Relaxed surfaces of LiAlGe2P4 (I-4)

Miller indices refer to the conventional cell with roughly a = 5.6 Å, c = 10.7 Å. A slab's termination, or an adsorbate's site, needn't be the most stable one. Unless it was free, the lattice is the bulk crystal's, which may come from another functional.

A (001) slab (6 Al, 12 Ge, 6 Li and 24 P atoms), relaxed in r2SCAN with the first 20 atoms held:
48
Lattice="5.487 0 0 0 10.9739 0 0 0 30.148" pbc="T T F"
Li 0 0 12.393
Ge 2.743 2.743 12.393
Li 0 5.487 12.393
Ge 2.743 8.23 12.393
P 4.112 1.413 13.721
P 1.375 4.074 13.721
P 4.112 6.9 13.721
P 1.375 9.561 13.721
Al 2.743 0 15.074
Ge 0 2.743 15.074
Al 2.743 5.487 15.074
Ge 0 8.23 15.074
P 1.331 1.369 16.427
P 4.156 4.118 16.427
P 1.331 6.856 16.427
P 4.156 9.605 16.427
Ge 0 0 17.755
Li 2.743 2.743 17.755
Ge 0 5.487 17.755
Li 2.743 8.23 17.755
Li 2.187 2.869 7.219
Ge 0.57 0.72 7.594
P 4.011 1.398 8.323
P 4.688 6.219 8.305
P 1.358 9.646 8.273
P 0.885 4.694 8.441
Al 0.039 8.131 9.618
Al 5.454 2.843 9.72
Ge 2.8 5.511 9.729
Ge 2.752 10.916 9.698
P 1.406 1.395 11.02
P 4.126 9.533 11.011
P 4.04 4.111 11.118
P 1.463 6.881 11.068
P 4.192 1.377 19.029
P 1.288 4.137 19.089
P 4.078 6.752 19.134
P 1.376 9.672 19.118
Ge 2.787 0.132 20.372
Al 5.43 2.77 20.491
Ge 2.704 5.351 20.492
Al 5.467 8.194 20.462
P 1.896 1.894 21.721
P 4.116 9.678 21.771
P 3.497 3.504 21.863
P 1.399 6.797 21.881
Ge 2.1 8.841 22.559
Li 0.493 0.051 22.93

A (100) slab (4 Al, 8 Ge, 4 Li and 16 P atoms), relaxed in r2SCAN:
32
Lattice="5.487 0 0 0 10.7254 0 0 0 25.0277" pbc="T T F"
P 0.759 0.882 7.135
P 4.63 10.025 7.105
Ge 5.113 2.773 8.297
Li 3.194 4.778 8.324
Ge 2.714 0.12 8.427
Al 5.244 8.555 8.815
P 1.292 3.93 9.667
P 4.118 6.688 9.732
P 1.654 9.294 9.788
P 3.981 1.397 9.853
Li 0.016 10.701 11.044
Ge 0.055 5.313 11.052
Al 2.632 2.714 11.181
Ge 2.811 7.94 11.244
P 4.122 4.046 12.485
P 1.383 6.608 12.469
P 4.108 9.409 12.543
P 1.361 1.245 12.559
Ge 5.419 2.577 13.784
Al 0.111 8.077 13.847
Li 2.728 5.339 13.984
Ge 2.689 10.675 13.976
P 1.089 3.931 15.24
P 4.249 6.76 15.175
P 4.113 1.325 15.296
P 1.452 9.293 15.361
Al 2.986 3.193 16.213
Ge 0.03 5.483 16.601
Ge 3.117 8.136 16.731
Li 5.036 10.14 16.704
P 3.601 4.662 17.923
P 1.984 6.245 17.892

A (001) slab (3 Al, 6 Ge, 3 Li and 12 P atoms), relaxed in r2SCAN with the first 8 atoms held:
24
Lattice="5.487 0 0 0 5.487 0 0 0 28.8199" pbc="T T F"
Li 0 0 12.393
Ge 2.743 2.743 12.393
P 1.413 1.375 13.721
P 4.074 4.112 13.721
Ge 2.743 0 15.074
Al 0 2.743 15.074
P 4.118 1.331 16.427
P 1.369 4.156 16.427
Li 2.947 2.448 6.976
Ge 4.821 0.561 7.336
P 1.273 1.347 8.336
P 4.138 4.087 8.314
Ge 0.015 2.779 9.729
Al 2.707 5.483 9.688
P 4.103 1.408 11.026
P 1.377 4.1 11.084
Ge 0 0 17.742
Li 2.743 2.743 17.844
P 1.293 1.3 19.114
P 4.193 4.187 19.114
Ge 5.486 2.743 20.445
Al 2.743 0 20.504
P 3.545 1.978 21.726
P 1.941 3.509 21.726

A (103) slab (8 Al, 16 Ge, 8 Li and 32 P atoms), relaxed in r2SCAN with the first 22 atoms held:
64
Lattice="10.1993 0 0 2.9519 10.5695 0 0 0 26.0416" pbc="T T F"
P 4.211 0.29 11.161
P 5.687 5.575 11.161
Li 7.115 3.71 11.523
Li 8.591 8.995 11.523
P 9.323 4.521 11.865
P 10.799 9.805 11.865
Ge 10.739 2.698 12.272
Ge 12.215 7.982 12.272
P 2.719 3.471 12.655
P 4.195 8.756 12.655
Ge 4.163 1.686 13.021
Ge 5.639 6.97 13.021
P 6.304 2.509 13.407
P 7.78 7.794 13.407
Al 7.787 0.674 13.77
Al 9.263 5.958 13.77
P 9.983 1.527 14.156
P 11.459 6.812 14.156
Li 2.687 4.946 14.518
Li 4.163 10.231 14.518
P 3.42 0.472 14.86
P 4.895 5.757 14.86
P 4.963 0.172 7.453
P 5.753 4.878 7.75
Ge 5.632 10.54 7.767
P 9.942 4.485 7.942
P 11.537 9.759 7.975
Li 1.367 2.609 8.249
Al 9.372 9.14 8.333
Al 7.798 3.8 8.359
Li 2.67 7.823 8.413
P 4.071 3.667 8.683
P 4.986 8.582 8.8
Ge 5.033 1.588 9.328
Ge 6.332 6.701 9.258
P 8.534 7.417 9.658
P 7.214 2.113 9.819
Ge 8.68 0.316 9.938
Ge 10.049 5.63 9.917
P 0.588 1.31 10.35
P 1.988 6.536 10.375
Al 3.511 4.746 10.766
Al 4.942 10.013 10.769
Ge 7.83 9.204 15.244
Ge 6.268 3.955 15.26
P 8.431 4.761 15.715
P 9.968 10.059 15.763
Ge 9.752 2.883 16.016
Ge 11.369 8.171 16.058
P 1.763 3.571 16.261
P 3.407 8.824 16.458
Al 3.406 1.969 16.728
Al 5.013 7.066 16.79
P 7.111 8.082 17.22
P 5.303 3.311 17.343
Ge 2.241 5.307 17.562
Li 8.734 6.235 17.643
Ge 0.613 0.13 17.655
Li 6.805 1.012 17.799
P 9.198 1.678 17.9
P 11.026 6.997 18.045
P 4.435 5.174 18.261
Ge 7.428 10.076 18.368
P 2.577 0.764 18.653

A (121) slab (5 Al, 10 Ge, 5 Li and 20 P atoms), relaxed in r2SCAN with the first 14 atoms held:
40
Lattice="6.619 0 0 0.2037 10.1972 0 0 0 25.6897" pbc="T T F"
Li 2.274 4.383 10.886
P 3.457 8.716 11.167
Ge 1.239 8.028 11.484
P 2.195 2.197 11.814
Ge 6.619 1.476 12.082
P 1.214 5.873 12.404
Al 5.584 5.121 12.68
P 6.78 9.513 12.942
Li 4.549 8.766 13.278
P 5.527 2.902 13.559
Ge 3.31 2.214 13.876
P 4.469 6.58 14.206
Ge 2.274 5.859 14.474
P 3.284 0.059 14.796
P 4.182 4.339 7.267
P 3.666 6.517 7.547
P 2.61 0.747 7.931
Ge 2.459 2.924 7.925
Li 0.241 0.2 8.369
Al 1.537 6.431 8.501
P 0.876 4.286 8.689
Ge 5.348 3.673 9.268
P 6.773 8.087 9.358
Ge 4.573 7.211 9.685
P 5.502 1.458 9.971
Al 3.231 0.743 10.242
P 4.451 5.18 10.709
Al 1.277 9.471 15.089
P 2.2 3.692 15.313
Li 6.514 3.085 15.854
P 1.123 7.25 15.948
Ge 5.465 6.607 16.353
P 6.568 0.683 16.564
Ge 4.336 0.029 16.908
Al 3.741 3.487 17.128
P 5.586 4.674 17.609
P 4.632 8.134 17.866
Li 2.332 7.403 18.066
P 3.278 1.545 18.354
Ge 0.885 1.646 18.444
